Relaxed surfaces of GaIn2Pd2 (P-3m1)

Miller indices refer to the conventional cell with roughly a = 4.4 Å, c = 5.4 Å. A slab's termination, or an adsorbate's site, needn't be the most stable one. Unless it was free, the lattice is the bulk crystal's, which may come from another functional.

A (01-11) slab (5 Ga, 10 In and 10 Pd atoms), relaxed in r2SCAN:
25
Lattice="4.3706 0 0 -2.1853 6.7687 0 0 0 28.8373" pbc="T T F"
In 2.185 3.847 7.229
Pd 0 5.449 7.648
Ga 0 0.08 8.009
Pd 2.185 1.357 8.704
In 0 3.022 9.078
In 0 5.834 10.314
Pd 0 0.767 10.709
Ga 2.185 2.143 11.217
Pd 0 3.478 11.895
In 2.185 5.178 12.249
In 0 1.164 13.444
Pd 2.185 2.868 13.812
Ga 0 4.233 14.419
Pd 2.185 5.598 15.026
In 2.185 0.533 15.393
In 2.185 3.288 16.588
Pd 0 4.989 16.942
Ga 2.185 6.323 17.62
Pd 2.185 0.93 18.128
In 0 2.632 18.523
In 0 5.444 19.759
Pd 0 0.341 20.133
Ga 2.185 1.618 20.829
Pd 0 3.017 21.19
In 2.185 4.62 21.608

A (0001) slab (3 Ga, 6 In and 6 Pd atoms), relaxed in r2SCAN:
15
Lattice="4.3706 0 0 -2.1853 3.7851 0 0 0 29.5658" pbc="T T F"
In 0 2.523 7.207
Pd 2.185 1.262 8.34
Ga 0 0 9.085
Pd 0 2.523 10.013
In 2.185 1.262 11.144
In 0 2.523 12.784
Pd 2.185 1.262 14.014
Ga 0 0 14.783
Pd 0 2.523 15.552
In 2.185 1.262 16.782
In 0 2.523 18.422
Pd 2.185 1.262 19.553
Ga 0 0 20.481
Pd 0 2.523 21.225
In 2.185 1.262 22.359

A (01-12) slab (6 Ga, 12 In and 12 Pd atoms), relaxed in r2SCAN:
30
Lattice="4.3706 0 0 0 9.4231 0 0 0 25.843" pbc="T T F"
In 2.185 0.223 7.046
In 2.185 3.219 7.159
Ga 2.185 6.429 7.213
Pd 0 4.992 7.268
Pd 0 7.885 7.483
In 0 3.178 9.341
Ga 0 0.101 9.413
Pd 2.185 7.975 9.47
Pd 2.185 1.496 9.713
In 0 6.229 9.664
Pd 0 1.566 11.7
In 2.185 6.261 11.689
Ga 2.185 3.058 11.765
Pd 0 4.512 11.911
In 2.185 9.262 11.901
Pd 2.185 4.61 13.932
In 0 9.284 13.942
Ga 0 6.064 14.078
Pd 2.185 7.557 14.143
In 0 2.862 14.154
Pd 0 7.626 16.13
In 2.185 2.893 16.179
Pd 0 1.148 16.374
Ga 2.185 9.021 16.43
In 2.185 5.944 16.502
Pd 2.185 1.237 18.36
Ga 0 2.693 18.63
Pd 2.185 4.131 18.575
In 0 5.903 18.684
In 0 8.9 18.798
